Relaxed structures from a DFT study of a Si dangling bond (backed by one Ge, one O and one Si) near the interface of HfO2/SiO2 on Si0.75Ge0.25(001) strained to Si

They can include metastable forms and reference structures, such as a clean host or a free molecule. Learned potentials proposed many of the starting structures, and made any amorphous part.

A reaction's end (ClGe22H5Hf33O131Si100), relaxed in HSE06:
292
Lattice="10.8885 0 0 0 10.8885 0 1.0626 -0.3853 38.1647" pbc="T T T"
O 2.855 2.755 0.1
O 8.327 8.131 0.15
Si 4.056 3.853 0.234
Si 9.488 9.266 0.212
Si 1.608 1.738 0.337
Si 2.01 7.061 0.297
Si 4.082 9.386 0.284
Si 7.216 6.981 0.411
Si 7.507 1.797 0.502
Si 9.145 3.558 0.501
Ge 2.841 0.05 1.549
Si 0.258 8.135 1.505
Si 8.525 0.045 1.64
Si 5.685 2.771 1.619
Si 3.079 5.503 1.637
Ge 5.597 8.177 1.637
Ge 8.313 5.384 1.738
Ge 0.075 2.744 1.769
Si 4.308 1.368 2.941
Ge 1.568 4.205 2.991
Si 9.824 6.782 2.958
Si 1.532 9.514 2.973
Ge 7.031 9.608 2.971
Si 6.926 4.086 3.137
Si 4.347 6.796 3.112
Si 9.776 1.282 3.178
Ge 8.416 8.151 4.341
Si 5.625 0.035 4.37
Ge 2.942 2.729 4.351
Si 8.357 2.708 4.421
Si 0.212 5.498 4.427
Si 2.925 8.193 4.365
Si 5.663 5.465 4.514
Si 0.273 10.834 4.468
Si 6.987 1.363 5.742
Si 1.579 6.842 5.74
Si 1.603 1.358 5.798
Si 4.27 4.096 5.777
Si 9.748 4.088 5.771
Si 7.057 6.823 5.818
Si 4.3 9.541 5.761
Si 9.756 9.508 5.766
Ge 8.372 0.001 7.117
Si 0.223 2.724 7.145
Ge 5.619 2.705 7.135
Ge 2.918 5.475 7.147
Si 2.983 0.033 7.157
Si 8.426 5.465 7.161
Ge 11.083 8.13 7.155
Si 5.673 8.19 7.153
Si 9.755 1.36 8.509
Si 1.56 4.092 8.53
Ge 7.012 4.109 8.521
Si 4.33 6.814 8.525
Ge 1.589 9.545 8.522
Si 7.028 9.536 8.54
Si 4.304 1.359 8.583
Si 9.741 6.787 8.591
Si 5.712 0.017 9.919
Si 11.054 -0.021 9.878
Ge 8.37 2.687 9.928
Si 2.954 2.784 9.891
Si 11.12 5.43 9.931
Si 5.64 5.46 9.912
Ge 2.983 8.164 9.948
Si 8.382 8.192 9.917
Si 1.564 1.36 11.104
Si 6.987 6.841 11.23
Si 4.323 4.111 11.334
Si 9.722 4.097 11.255
Si 1.585 6.781 11.315
Si 9.722 9.541 11.337
Si 4.4 9.553 11.277
Si 7.02 1.33 11.385
Ge 2.991 0.104 12.495
Ge 11.033 2.589 12.508
Ge 8.344 5.497 12.611
Si 5.679 2.734 12.73
Si 3.002 5.517 12.702
Ge 5.698 8.163 12.733
Si 11.124 8.166 12.654
Si 8.364 -0.029 12.79
Ge 1.586 3.977 13.801
Si 1.692 9.563 13.845
Si 9.731 6.85 14.025
Si 4.32 1.34 14.065
Si 9.762 1.307 14.11
Si 7.017 4.14 14.071
Si 4.263 6.898 14.198
Ge 7.065 9.496 14.317
Si 10.918 5.158 15.054
Si 2.648 2.463 15.238
Si 0.581 0.128 15.252
Si 8.684 3.024 15.301
Si 3.319 8.782 15.348
Si 5.884 5.739 15.441
Si 5.105 10.421 15.364
Si 8.279 7.821 15.627
O 1.621 1.29 15.721
O 9.843 4.125 15.765
O 7.096 6.738 15.903
Cl 1.375 6.166 16.279
O 7.877 2.451 16.584
O 3.001 3.27 16.594
O 11.248 10.097 16.606
H 5.353 -0.043 16.771
O 5.187 5.315 16.848
O 2.629 8.732 16.872
O 8.946 8.103 17.11
H 9.849 0.283 17.524
O 9.906 1.226 17.689
Si 1.347 9.344 17.668
Si 2.526 3.403 18.131
Si 7.781 2.727 18.172
O 10.028 5.939 18.168
O 6.348 3.49 18.31
O 0.974 3.911 18.259
Si 5.254 4.661 18.315
H 10.498 1.299 18.444
Si 9.824 7.526 18.362
O 11.265 8.271 18.4
O 9.1 3.565 18.653
O 2.672 1.951 18.809
O 3.722 4.315 18.765
Si 10.431 4.502 18.81
O 1.937 10.319 18.816
O 7.447 1.442 19.076
O 5.861 5.647 19.459
Si 2.067 0.775 19.707
O 9.039 7.784 19.787
O 11.431 1.265 20.071
O 6.651 10.063 20.135
Si 7.508 0.544 20.396
O 10.667 4.73 20.381
O 9.106 0.267 20.62
Si 6.338 5.216 20.953
O 2.906 0.566 21.055
Si 10.362 1.035 21.247
O 7.781 4.569 21.248
Si 9.184 8.002 21.39
Hf 5.972 8.8 21.461
O 5.241 4.181 21.586
O 6.34 6.676 21.679
O 7.042 1.213 21.783
O 3.21 5.771 21.843
O 10.334 8.965 21.798
Hf 9.671 4.473 21.993
O 10.008 2.422 22.073
O 4.125 8.241 22.059
O 9.297 6.586 22.231
O 7.829 8.564 22.198
O 2.827 3.154 22.342
O 1.53 7.718 22.327
Si 3.857 4.381 22.358
O 11.027 0.292 22.517
Si 2.988 7.2 22.545
O 5.39 10.268 22.74
Hf 3.115 1.044 22.966
O 11.248 4.811 23.314
Hf 0.677 9.247 23.312
Hf 7.554 6.64 23.485
O 2.572 9.966 23.464
Hf 6.557 0.859 23.678
O 4.873 1.951 23.739
O 1.561 1.833 23.898
O 3.818 4.612 24.014
O 6.445 5.016 23.991
Hf 10.413 1.557 24.134
O 8.828 4.875 24.108
O 8.383 1.994 24.163
O 3.326 7.219 24.216
O 5.859 7.615 24.216
Hf 1.82 3.845 24.341
Hf 4.427 9.198 24.289
O 11.437 7.838 24.836
Hf 10.402 6.041 24.892
O 8.705 7.445 24.944
O 10.618 10.621 24.907
O 6.201 10.166 25.052
O 3.691 0.348 25.227
Hf 7.474 3.616 25.18
Hf 5.021 5.925 25.155
O 10.982 3.081 25.431
O 1.355 5.495 25.618
O 6.554 1.686 25.689
Hf 4.519 2.199 25.875
O 2.694 3.017 26.056
O 5.564 4.016 26.099
Hf 2.138 7.324 26.176
O 3.691 8.785 26.19
O 6.68 6.272 26.494
O 3.735 6.033 26.674
O 8.59 9.771 26.684
O 9.766 6.001 26.769
Hf 6.807 -0.24 26.913
Hf 8.283 7.584 26.944
O 1.44 0.778 27.021
O 1.265 9.127 27.039
Hf 10.508 10.429 26.958
O 7.968 3.758 27.073
Hf 3.003 10.478 27.075
O 9.913 1.459 27.203
Hf 0.923 2.716 27.326
O 4.677 0.901 27.509
O 6.487 8.827 27.721
Hf 6.496 4.922 28.062
O 1.927 6.905 28.233
O 9.961 7.938 28.181
O 7.246 1.142 28.342
O 10.371 3.917 28.364
Hf 8.858 2.501 28.541
O 2.228 3.79 28.484
O 4.895 3.681 28.633
Hf 3.364 5.474 28.656
O 8.009 6.178 28.71
Hf 9.941 5.861 28.908
O 5.203 6.4 29.009
O 2.758 9.722 29.036
O 10.607 10.331 29.036
Hf 0.817 8.512 29.14
Hf 5.584 1.883 29.364
O 0.911 1.871 29.521
O 7.286 3.467 29.572
Hf 5.759 8.337 29.552
O 5.394 10.485 29.81
O 3.72 1.508 30.059
O 11.05 6.938 30.273
O 9.255 1.87 30.428
Hf 2.348 2.971 30.364
O 2.885 5.105 30.539
O 7.371 8.218 30.535
Hf 10.883 0.487 30.745
Hf 3.599 10.366 30.684
O 9.534 4.645 30.918
O 0.892 9.357 31.047
O 4.403 8.482 31.056
O 5.847 2.491 31.405
Hf 7.92 3.237 31.561
O 1.939 0.842 31.762
O 1.057 3.683 31.825
Si 10.576 4.49 32.13
Si 7.708 8.408 32.1
O 3.504 3.384 32.223
O 7.067 4.92 32.245
Hf 11.154 7.861 32.303
O 9.873 0.096 32.438
O 2.392 7.209 32.421
O 9.166 7.846 32.36
O 7.46 9.951 32.482
Hf 2.51 5.183 32.619
Si 4.823 2.594 32.674
O 7.808 1.704 32.796
O 11.235 5.806 32.775
O 6.502 7.589 32.915
O 3.208 9.836 32.86
O 4.244 1.115 33.037
Si 8.405 0.245 33.087
O 4.729 5.95 33.104
Hf 4.051 7.949 33.122
Si 2.737 0.469 33.15
O 9.771 3.577 33.238
Si 6.377 5.939 33.252
O 5.425 3.303 34.011
O 11.186 8.707 34.097
O 1.916 0.778 34.466
O 2.439 5.194 34.578
O 8.262 0.057 34.709
O 7.188 5.842 34.663
Si 9.983 3.421 34.896
O 3.418 7.603 34.978
O 11.509 2.874 35.238
O 8.797 2.486 35.428
O 9.628 4.896 35.436
O 9.266 7.451 35.409
O 3.486 2.521 35.494
Si 5.11 2.778 35.538
Si 10.76 8.125 35.529
Si 1.955 1.945 35.598
Si 8.488 6.05 35.624
Si 2.445 6.441 35.601
Si 7.806 1.228 35.72
O 6.196 1.554 35.664
O 11.829 6.97 35.885
O 5.445 3.764 36.793
O 10.817 9.193 36.781
O 1.871 1.245 37.053
O 2.851 5.865 37.068
O 7.87 5.981 37.121
O 8.116 0.765 37.225
H 5.798 9.573 37.243
H 10.698 3.604 37.345
O 4.026 7.91 37.979

A reaction's end (ClGe22H5Hf33O131Si100), relaxed in HSE06:
292
Lattice="10.8885 0 0 0 10.8885 0 1.0626 -0.3853 38.1647" pbc="T T T"
O 2.848 2.765 0.1
O 8.32 8.139 0.147
Si 4.051 3.862 0.23
Si 9.482 9.274 0.206
Si 1.603 1.746 0.339
Si 2.007 7.073 0.299
Si 4.076 9.398 0.279
Si 7.21 6.989 0.409
Si 7.503 1.805 0.503
Si 9.14 3.569 0.497
Ge 2.839 0.062 1.549
Si 0.254 8.149 1.502
Si 8.525 0.056 1.638
Si 5.682 2.784 1.617
Si 3.079 5.516 1.635
Ge 5.593 8.19 1.631
Ge 8.31 5.395 1.737
Ge 0.071 2.76 1.766
Si 4.304 1.383 2.939
Ge 1.565 4.223 2.988
Si 9.82 6.798 2.955
Si 1.527 9.53 2.971
Ge 7.027 9.623 2.966
Si 6.922 4.1 3.136
Si 4.344 6.811 3.108
Si 9.775 1.298 3.174
Ge 2.94 2.748 4.346
Ge 8.413 8.168 4.336
Si 5.624 0.052 4.366
Si 8.357 2.723 4.417
Si 0.211 5.518 4.423
Si 2.922 8.209 4.361
Si 0.271 -0.035 4.466
Si 5.661 5.484 4.511
Si 6.987 1.379 5.738
Si 1.576 6.864 5.738
Si 1.6 1.38 5.792
Si 4.267 4.117 5.772
Si 9.746 4.108 5.764
Si 7.054 6.843 5.813
Si 9.751 9.529 5.761
Si 4.297 9.56 5.755
Ge 8.367 0.016 7.118
Si 2.982 0.057 7.148
Si 0.223 2.749 7.14
Ge 5.625 2.73 7.125
Ge 2.915 5.496 7.143
Si 5.67 8.21 7.148
Si 8.426 5.487 7.153
Ge 11.081 8.158 7.151
Si 9.75 1.387 8.498
Si 1.556 4.119 8.53
Ge 7.013 4.135 8.516
Si 4.328 6.836 8.519
Ge 1.585 9.578 8.516
Si 7.02 9.551 8.543
Si 4.309 1.384 8.568
Si 9.737 6.813 8.581
Si 5.705 0.044 9.914
Si 11.051 0.018 9.87
Ge 8.371 2.713 9.921
Si 2.971 2.813 9.875
Si 5.642 5.486 9.909
Si 11.113 5.465 9.927
Ge 2.981 8.193 9.934
Si 8.374 8.2 9.919
Si 1.576 1.402 11.082
Si 6.986 6.847 11.25
Si 4.332 4.136 11.33
Si 9.714 4.131 11.25
Si 1.581 6.823 11.302
Si 4.391 9.579 11.271
Si 9.713 9.57 11.313
Si 7.015 1.361 11.374
Ge 2.971 0.127 12.482
Ge 11.079 2.663 12.482
Ge 8.328 5.488 12.646
Si 11.111 8.21 12.634
Si 5.68 2.754 12.739
Si 3.005 5.555 12.676
Ge 5.699 8.203 12.73
Si 8.357 -0.005 12.766
Ge 1.588 4.066 13.818
Si 1.66 9.609 13.846
Si 9.802 1.34 14.013
Si 4.304 1.353 14.048
Si 9.732 6.885 13.995
Si 7.006 4.12 14.143
Si 4.253 6.929 14.175
Ge 7.062 9.538 14.32
Si 10.941 5.264 15.1
Si 2.651 2.519 15.199
Si 0.563 0.195 15.262
Si 8.774 3.002 15.266
Si 3.271 8.794 15.328
Si 5.869 5.783 15.432
Si 5.074 10.432 15.352
Si 8.288 7.848 15.599
O 1.586 1.391 15.707
O 9.865 4.162 15.721
O 7.102 6.766 15.848
O 0.911 6.156 16.171
O 3.046 3.342 16.546
O 8.299 2.196 16.615
O 11.189 10.278 16.67
H 5.314 -0.014 16.758
H 1.444 5.709 16.83
O 2.508 8.745 16.804
O 5.166 5.449 16.866
O 8.936 8.079 17.096
Si 1.288 9.417 17.65
O 6.517 3.522 17.875
Si 7.932 2.767 18.077
Si 2.64 3.398 18.107
O 1.138 4.066 18.246
Si 5.386 4.628 18.229
O 10.073 5.951 18.237
Si 9.83 7.541 18.349
O 11.249 8.305 18.365
O 9.273 3.524 18.596
O 2.727 1.926 18.724
O 3.896 4.212 18.748
Si 10.546 4.526 18.836
O 1.925 10.333 18.819
O 7.534 1.595 19.109
Cl 4.885 8.339 19.136
H 6.557 10.102 19.152
O 6.077 5.405 19.457
Si 2.107 0.795 19.679
O 9.047 7.828 19.767
O 0.643 1.391 20.085
O 6.827 10.213 20.072
Si 7.674 0.725 20.437
O 10.728 4.679 20.415
O 9.23 0.371 20.616
O 2.968 0.574 21.017
Si 6.351 5.091 21.011
Si 10.502 1.106 21.262
Hf 5.797 8.645 21.314
O 7.791 4.47 21.36
Si 9.114 8.004 21.377
O 5.209 4.085 21.6
O 6.248 6.57 21.696
O 7.095 1.25 21.806
O 3.193 5.719 21.874
O 10.213 8.979 21.907
Hf 9.71 4.485 22.037
O 10.084 2.437 22.142
O 7.695 8.514 22.061
O 9.243 6.574 22.194
O 4.106 8.17 22.243
O 2.776 3.114 22.349
O 1.494 7.682 22.333
Si 3.83 4.316 22.377
O 11.142 0.294 22.5
Si 2.928 7.119 22.616
O 5.366 10.228 22.665
Hf 3.088 0.994 22.955
O 11.271 4.841 23.348
Hf 0.653 9.219 23.333
Hf 7.516 6.609 23.48
O 2.555 9.929 23.469
Hf 6.522 0.791 23.668
O 4.849 1.897 23.717
O 1.575 1.805 23.965
O 3.814 4.534 24.034
O 6.446 4.97 24.005
O 8.834 4.845 24.114
Hf 10.421 1.525 24.159
O 8.384 1.935 24.178
O 3.266 7.119 24.272
O 5.837 7.542 24.265
Hf 4.433 9.143 24.257
Hf 1.806 3.812 24.382
Hf 10.385 6.015 24.933
O 8.674 7.407 24.946
O 11.425 7.8 24.858
O 10.604 10.571 24.897
O 6.195 10.104 25.021
O 3.688 0.312 25.23
Hf 7.476 3.562 25.176
Hf 5.008 5.862 25.184
O 10.958 3.056 25.446
O 6.529 1.625 25.664
O 1.325 5.451 25.684
Hf 4.496 2.158 25.862
O 2.683 2.992 26.097
O 5.563 3.959 26.106
Hf 2.131 7.284 26.198
O 3.674 8.751 26.174
O 6.662 6.228 26.519
O 3.729 5.985 26.704
O 8.572 9.735 26.681
O 9.723 5.964 26.793
Hf 6.789 10.614 26.896
O 1.421 0.741 27.015
Hf 8.256 7.549 26.953
O 1.251 9.09 27.048
Hf 10.494 10.388 26.963
O 7.954 3.71 27.073
Hf 2.989 10.439 27.065
O 9.898 1.419 27.199
Hf 0.914 2.682 27.352
O 4.66 0.873 27.509
O 6.464 8.799 27.72
Hf 6.484 4.88 28.077
O 9.944 7.907 28.187
O 7.227 1.101 28.329
O 1.934 6.886 28.263
O 10.348 3.88 28.375
Hf 8.842 2.456 28.539
O 2.204 3.767 28.512
O 4.878 3.655 28.652
Hf 3.358 5.442 28.683
O 7.987 6.144 28.734
Hf 9.917 5.825 28.926
O 5.197 6.368 29.031
O 2.744 9.697 29.035
O 10.589 10.301 29.037
Hf 11.692 8.479 29.145
Hf 5.566 1.843 29.364
O 0.899 1.836 29.523
O 7.274 3.423 29.573
Hf 5.746 8.31 29.557
O 5.378 10.462 29.817
O 3.704 1.48 30.066
O 11.032 6.907 30.281
O 9.241 1.835 30.431
Hf 2.332 2.939 30.382
O 7.362 8.209 30.536
O 2.877 5.071 30.565
Hf 10.867 0.455 30.749
Hf 3.58 10.339 30.685
O 9.518 4.616 30.924
O 0.88 9.329 31.049
O 4.388 8.456 31.058
O 5.831 2.462 31.408
Hf 7.903 3.205 31.563
O 1.924 0.818 31.768
O 1.038 3.652 31.837
Si 10.559 4.463 32.138
Si 7.696 8.384 32.104
O 3.485 3.349 32.243
O 7.052 4.89 32.247
Hf 11.142 7.832 32.306
O 9.86 0.069 32.445
O 2.378 7.179 32.427
O 9.152 7.818 32.363
O 7.447 9.923 32.5
Hf 2.494 5.153 32.635
Si 4.811 2.563 32.679
O 7.794 1.676 32.802
O 11.22 5.779 32.784
O 6.488 7.56 32.909
O 3.189 9.809 32.862
O 4.235 1.083 33.044
Si 8.394 0.219 33.098
O 4.716 5.923 33.115
Hf 4.038 7.923 33.122
Si 2.725 0.443 33.155
O 9.751 3.555 33.245
Si 6.364 5.912 33.254
O 5.42 3.277 34.011
O 11.176 8.689 34.094
O 1.907 0.759 34.472
O 2.425 5.179 34.595
O 8.253 0.042 34.721
O 7.181 5.823 34.663
Si 9.97 3.405 34.902
O 3.406 7.59 34.98
O 11.497 2.857 35.24
O 8.783 2.474 35.437
O 9.618 4.883 35.44
O 9.256 7.44 35.408
O 3.476 2.508 35.494
Si 5.101 2.763 35.54
Si 10.749 8.116 35.529
Si 1.945 1.931 35.6
Si 8.479 6.038 35.625
Si 2.432 6.433 35.608
Si 7.794 1.214 35.729
O 6.184 1.538 35.676
O 11.817 6.963 35.894
O 5.437 3.762 36.786
O 10.807 9.194 36.774
O 1.864 1.239 37.059
O 2.844 5.867 37.078
O 7.863 5.979 37.123
O 8.108 0.758 37.236
H 5.791 9.584 37.238
H 10.694 3.618 37.343
O 4.021 7.921 37.975

A reaction's end (ClGe22H3Hf33O130Si100), relaxed in HSE06:
289
Lattice="10.8885 0 0 0 10.8885 0 1.0626 -0.3853 38.1647" pbc="T T T"
O 2.844 2.749 0.107
Si 4.046 3.846 0.24
O 8.314 8.124 0.157
Si 9.477 9.258 0.217
Si 1.597 1.732 0.341
Si 1.998 7.054 0.3
Si 4.067 9.381 0.29
Si 7.204 6.974 0.415
Si 7.495 1.79 0.506
Si 9.131 3.552 0.506
Si 0.245 8.126 1.51
Ge 2.826 0.043 1.556
Si 8.512 0.038 1.644
Si 5.673 2.762 1.625
Si 3.067 5.496 1.641
Ge 5.583 8.169 1.64
Ge 8.298 5.376 1.745
Ge 0.062 2.737 1.772
Si 4.293 1.361 2.947
Ge 1.554 4.199 2.995
Si 9.809 6.775 2.964
Si 1.517 9.508 2.979
Ge 7.016 9.602 2.974
Si 6.911 4.078 3.145
Si 4.332 6.79 3.116
Si 9.763 1.276 3.182
Ge 8.4 8.144 4.346
Si 5.61 0.027 4.375
Ge 2.927 2.723 4.355
Si 8.344 2.699 4.428
Si 0.197 5.49 4.432
Si 2.91 8.185 4.371
Si 5.646 5.459 4.52
Si 0.255 10.827 4.475
Si 6.973 1.352 5.749
Si 1.563 6.834 5.746
Si 1.586 1.353 5.802
Si 4.252 4.09 5.783
Si 9.733 4.081 5.776
Si 7.04 6.817 5.823
Si 4.284 9.534 5.766
Si 9.737 9.502 5.772
Ge 8.351 -0.013 7.129
Ge 5.606 2.7 7.136
Si 2.966 0.029 7.159
Si 0.207 2.718 7.153
Ge 2.899 5.466 7.155
Si 8.409 5.458 7.164
Ge 11.065 8.124 7.159
Si 5.655 8.182 7.16
Si 9.735 1.353 8.513
Si 1.54 4.087 8.543
Ge 6.995 4.103 8.525
Si 4.312 6.806 8.531
Ge 1.57 9.541 8.522
Si 4.29 1.355 8.583
Si 9.72 6.782 8.595
Si 7.004 9.522 8.558
Si 5.685 0.012 9.93
Si 11.033 -0.029 9.879
Ge 8.351 2.679 9.932
Si 2.947 2.78 9.895
Si 11.094 5.43 9.941
Si 5.625 5.453 9.92
Ge 2.963 8.161 9.947
Si 8.358 8.17 9.934
Si 1.555 1.352 11.092
Si 4.314 4.107 11.344
Si 9.696 4.092 11.263
Si 1.562 6.788 11.316
Si 6.968 6.815 11.26
Si 4.372 9.545 11.286
Si 9.699 9.531 11.338
Si 6.997 1.327 11.389
Ge 2.951 0.088 12.504
Ge 11.038 2.594 12.487
Si 2.988 5.528 12.692
Ge 8.31 5.455 12.655
Ge 5.677 8.164 12.742
Si 11.097 8.166 12.663
Si 8.337 -0.041 12.785
Si 5.662 2.723 12.752
Ge 1.579 3.991 13.786
Si 1.64 9.573 13.876
Si 9.707 6.841 14.026
Si 4.288 1.322 14.061
Si 9.761 1.303 14.058
Si 6.984 4.098 14.151
Si 4.227 6.91 14.2
Ge 7.044 9.497 14.329
Si 10.914 5.163 15.048
Si 2.634 2.478 15.222
Si 0.536 0.157 15.289
Si 8.724 2.974 15.31
Si 5.839 5.751 15.445
Si 3.272 8.796 15.36
Si 5.076 10.417 15.373
Si 8.258 7.812 15.627
O 1.562 1.353 15.711
O 9.855 4.111 15.756
O 7.067 6.735 15.882
Cl 1.367 6.168 16.276
O 3.03 3.277 16.573
O 8.19 2.22 16.655
O 11.181 10.251 16.706
H 5.325 -0.035 16.776
O 5.127 5.39 16.864
O 2.543 8.785 16.86
O 8.917 8.052 17.113
Si 1.278 9.398 17.694
Si 2.577 3.367 18.121
O 6.46 3.528 18.05
Si 7.856 2.716 18.158
O 10.038 5.908 18.19
O 1.048 3.928 18.272
Si 5.307 4.636 18.271
Si 9.807 7.5 18.364
O 11.228 8.271 18.38
O 9.208 3.481 18.654
O 2.687 1.897 18.754
O 3.814 4.214 18.77
Si 10.495 4.482 18.829
O 1.916 10.286 18.882
O 7.462 1.491 19.109
O 5.937 5.554 19.448
Si 2.052 0.778 19.709
O 9.024 7.757 19.791
O 0.559 1.313 20.08
O 6.663 10.077 20.136
Si 7.528 0.549 20.408
O 10.706 4.718 20.399
O 9.123 0.27 20.608
Si 6.363 5.188 20.969
O 2.918 0.592 21.05
Si 10.378 1.045 21.232
O 7.802 4.536 21.262
Si 9.187 7.99 21.389
Hf 5.984 8.801 21.457
O 5.255 4.168 21.602
O 6.355 6.663 21.663
O 7.061 1.212 21.796
O 3.23 5.771 21.84
O 10.339 8.952 21.791
Hf 9.692 4.466 22.004
O 10.011 2.418 22.084
O 4.141 8.238 22.053
O 9.302 6.577 22.235
O 7.836 8.557 22.2
O 2.832 3.159 22.35
O 1.544 7.717 22.319
Si 3.867 4.381 22.366
O 11.029 0.286 22.507
Si 3.002 7.2 22.541
O 5.406 10.263 22.741
Hf 3.121 1.046 22.959
O 11.261 4.815 23.323
Hf 0.685 9.245 23.301
Hf 7.561 6.639 23.488
O 2.582 9.966 23.456
Hf 6.566 0.855 23.688
O 4.88 1.946 23.742
O 1.566 1.829 23.897
O 3.824 4.613 24.02
O 6.454 5.015 23.992
Hf 10.42 1.55 24.126
O 8.838 4.871 24.115
O 8.388 1.989 24.174
O 3.334 7.22 24.213
O 5.867 7.612 24.212
Hf 1.827 3.839 24.347
Hf 4.433 9.199 24.289
O 11.447 7.835 24.83
Hf 10.41 6.04 24.898
O 8.71 7.442 24.948
O 10.625 10.615 24.903
O 6.207 10.161 25.057
O 3.698 0.342 25.233
Hf 7.483 3.613 25.183
Hf 5.029 5.925 25.158
O 10.988 3.074 25.43
O 1.36 5.492 25.627
O 6.559 1.681 25.696
Hf 4.525 2.194 25.878
O 2.7 3.012 26.06
O 5.571 4.014 26.1
Hf 2.144 7.322 26.176
O 3.697 8.781 26.19
O 6.684 6.27 26.498
O 3.741 6.032 26.675
O 8.596 9.767 26.687
O 9.771 5.999 26.773
Hf 6.813 -0.243 26.919
Hf 8.287 7.581 26.948
O 1.444 0.774 27.023
O 1.269 9.122 27.04
Hf 10.514 10.427 26.956
O 7.972 3.755 27.078
Hf 3.007 10.474 27.077
O 9.917 1.456 27.207
Hf 0.925 2.712 27.326
O 4.68 0.897 27.514
O 6.492 8.823 27.726
Hf 6.498 4.918 28.064
O 1.931 6.903 28.234
O 9.963 7.934 28.187
O 7.25 1.138 28.348
O 10.373 3.913 28.367
Hf 8.861 2.497 28.544
O 2.229 3.786 28.486
O 4.897 3.677 28.633
Hf 3.365 5.469 28.657
O 8.012 6.173 28.713
Hf 9.944 5.857 28.912
O 5.205 6.395 29.012
O 2.76 9.717 29.039
O 10.611 10.327 29.035
Hf 0.82 8.508 29.141
Hf 5.585 1.879 29.367
O 0.912 1.866 29.524
O 7.287 3.462 29.575
Hf 5.759 8.332 29.556
O 5.395 10.481 29.814
O 3.721 1.505 30.063
O 11.054 6.933 30.276
O 9.257 1.867 30.432
Hf 2.348 2.967 30.366
O 2.886 5.101 30.541
O 7.37 8.212 30.539
Hf 10.884 0.482 30.747
Hf 3.6 10.363 30.687
O 9.533 4.641 30.921
O 0.892 9.352 31.049
O 4.404 8.478 31.06
O 5.847 2.487 31.409
Hf 7.92 3.233 31.564
O 1.938 0.838 31.765
O 1.056 3.68 31.827
Si 10.576 4.486 32.133
Si 7.707 8.402 32.104
O 3.503 3.381 32.225
O 7.066 4.915 32.249
Hf 11.153 7.857 32.306
O 9.873 0.09 32.44
O 2.391 7.206 32.424
O 9.165 7.841 32.363
O 7.459 9.946 32.485
Hf 2.509 5.18 32.62
Si 4.822 2.591 32.677
O 7.808 1.699 32.799
O 11.234 5.803 32.779
O 6.502 7.584 32.919
O 3.207 9.832 32.864
O 4.243 1.112 33.042
Si 8.405 0.24 33.089
O 4.727 5.946 33.106
Hf 4.05 7.945 33.126
Si 2.736 0.465 33.153
O 9.77 3.573 33.241
Si 6.374 5.934 33.255
O 5.421 3.3 34.016
O 11.181 8.702 34.101
O 1.913 0.773 34.468
O 2.437 5.189 34.58
O 8.261 0.052 34.711
O 7.183 5.835 34.667
Si 9.98 3.416 34.899
O 3.416 7.597 34.982
O 11.505 2.869 35.243
O 8.794 2.481 35.432
O 9.623 4.89 35.441
O 9.261 7.445 35.414
O 3.482 2.515 35.499
Si 5.106 2.772 35.541
Si 10.755 8.119 35.533
Si 1.95 1.94 35.601
Si 8.482 6.044 35.628
Si 2.441 6.436 35.603
Si 7.802 1.222 35.722
O 6.192 1.549 35.665
O 11.825 6.965 35.888
O 5.438 3.756 36.799
O 10.809 9.185 36.787
O 1.864 1.238 37.056
O 2.844 5.858 37.071
O 7.863 5.973 37.125
O 8.109 0.76 37.228
H 5.783 9.569 37.25
H 10.684 3.6 37.351
O 4.011 7.905 37.985
